Relaxed structures: BiAl0.5Lu0.5O3/KTa0.75Nb0.25O3 on K0.5Na0.5SbO3(001)

Each layer is strained to the substrate's lattice, and an alloy is one ordered cell. In a superlattice, the layers' middles were held while the interfaces relaxed.

Bulk KTa0.75Nb0.25O3, strained in its (001) plane, started from a⁻a⁻c⁻ tilts (KTa0.75Nb0.25O3), relaxed in r2SCAN:
{"group": "P4/m", "cell": {"a": 5.516, "c": 8.054}, "sites": [["K", "4i", 0, 0.5, 0.2503], ["Nb", "1b", 0, 0, 0.5], ["O", "2g", 0, 0, 0.2495], ["O", "2h", 0.5, 0.5, 0.2502], ["O", "4j", 0.2497, 0.7495, 0], ["O", "4k", 0.2494, 0.2505, 0.5], ["Ta", "1a", 0, 0, 0], ["Ta", "1c", 0.5, 0.5, 0], ["Ta", "1d", 0.5, 0.5, 0.5]]}

A superlattice of the two layers (6 Al, 11 Bi, 13 K, 5 Lu, 3 Nb, 72 O and 10 Ta atoms), relaxed in r2SCAN:
120
Lattice="5.516 0 0 0 5.516 0 0.0766 -1.5413 48.8001" pbc="T T T"
O 1.327 1.36 0.003
O 1.426 4.138 0.028
Al 0.048 5.406 0.016
O 4.19 1.27 0.335
O 4.237 4.024 0.251
Bi 5.507 2.362 1.834
O 0.368 0.053 1.962
O 2.431 2.474 2.116
Bi 2.696 0.157 2.18
O 4.324 1.53 3.643
O 3.689 4.179 3.912
Al 2.803 2.529 4.06
Lu 5.509 5.301 4.125
O 1.852 0.919 4.184
O 1.299 3.589 4.555
Bi 2.753 4.833 5.939
O 3.226 2.58 6.008
O 5.081 4.91 6.307
Bi 0.029 2.634 6.363
O 1.496 3.878 7.749
O 0.978 1.044 8.065
Lu 2.786 2.198 8.227
Al 0.028 4.956 8.227
O 4.593 3.351 8.39
O 4.076 0.517 8.706
Bi 0.025 1.784 10.075
O 0.481 5.005 10.148
O 2.347 1.868 10.42
Bi 2.802 5.089 10.494
O 4.268 0.84 11.863
O 3.75 3.522 12.179
Al 2.8 1.917 12.341
Lu 0.042 4.675 12.341
O 1.849 0.312 12.503
O 1.332 2.995 12.819
Bi 2.797 4.262 14.188
O 3.253 1.967 14.262
O 5.119 4.346 14.534
Bi 0.058 2.05 14.607
O 1.496 3.277 15.937
Lu 2.824 1.492 16.394
O 0.975 0.428 16.514
Al 5.505 4.387 16.486
O 4.624 2.693 16.585
O 3.989 -0.185 16.855
Bi 0.14 1.626 18.333
O 0.402 3.957 18.381
O 2.389 1.868 18.518
Bi 2.665 4.211 18.661
O 1.756 -0.047 20.331
O 3.7 3.105 20.345
Al 2.694 1.538 20.49
Lu 5.473 4.307 20.529
O 4.314 0.597 20.563
O 1.097 2.451 20.769
Bi 5.33 1.606 22.31
K 2.675 4.206 22.545
O 2.964 1.5 22.641
O 5.346 3.856 22.702
O 1.32 0.003 24.51
Ta 2.753 1.367 24.603
O 4.068 -0.123 24.658
O 1.436 2.76 24.653
Ta 5.494 4.115 24.712
O 4.22 2.618 24.789
O 2.74 1.261 26.664
K 5.538 1.306 26.68
O 0.061 4.096 26.671
K 2.78 4.055 26.681
Nb 2.793 1.269 28.647
O 4.173 2.659 28.646
O 1.425 -0.117 28.703
O 4.186 -0.102 28.674
O 1.412 2.648 28.676
Ta 5.556 4.032 28.707
K 0.058 1.245 30.685
O 2.822 1.251 30.688
O 0.049 3.998 30.683
K 2.815 4.001 30.684
O 1.455 -0.162 32.692
O 4.214 -0.163 32.692
Ta 2.835 1.217 32.692
O 1.456 2.597 32.692
O 4.215 2.596 32.692
Ta 0.077 3.975 32.692
K 0.077 1.217 34.708
O 2.835 1.217 34.702
O 0.077 3.975 34.708
K 2.835 3.975 34.708
O 1.455 -0.161 36.719
O 4.213 -0.162 36.719
Nb 2.835 1.217 36.719
O 1.457 2.596 36.719
O 4.214 2.595 36.719
Ta 0.077 3.975 36.719
K 0.077 1.217 38.73
O 2.835 1.217 38.737
O 0.077 3.975 38.731
K 2.835 3.975 38.73
Ta 2.836 1.204 40.693
O 1.463 -0.17 40.761
O 4.21 -0.17 40.771
O 1.464 2.577 40.763
O 4.211 2.576 40.772
Ta 0.08 3.962 40.837
K 0.082 1.192 42.8
O 2.824 1.188 42.8
O 0.095 3.95 42.777
K 2.84 3.948 42.801
Nb 2.847 1.181 44.708
O 4.222 -0.199 44.813
O 4.218 2.557 44.804
O 1.469 -0.202 44.864
O 1.465 2.551 44.864
Ta 0.08 3.936 44.971
K 0.091 1.165 46.86
O 2.934 1.162 46.881
O 5.538 3.912 46.876
K 2.843 3.957 46.886
Ta 2.81 1.237 48.758
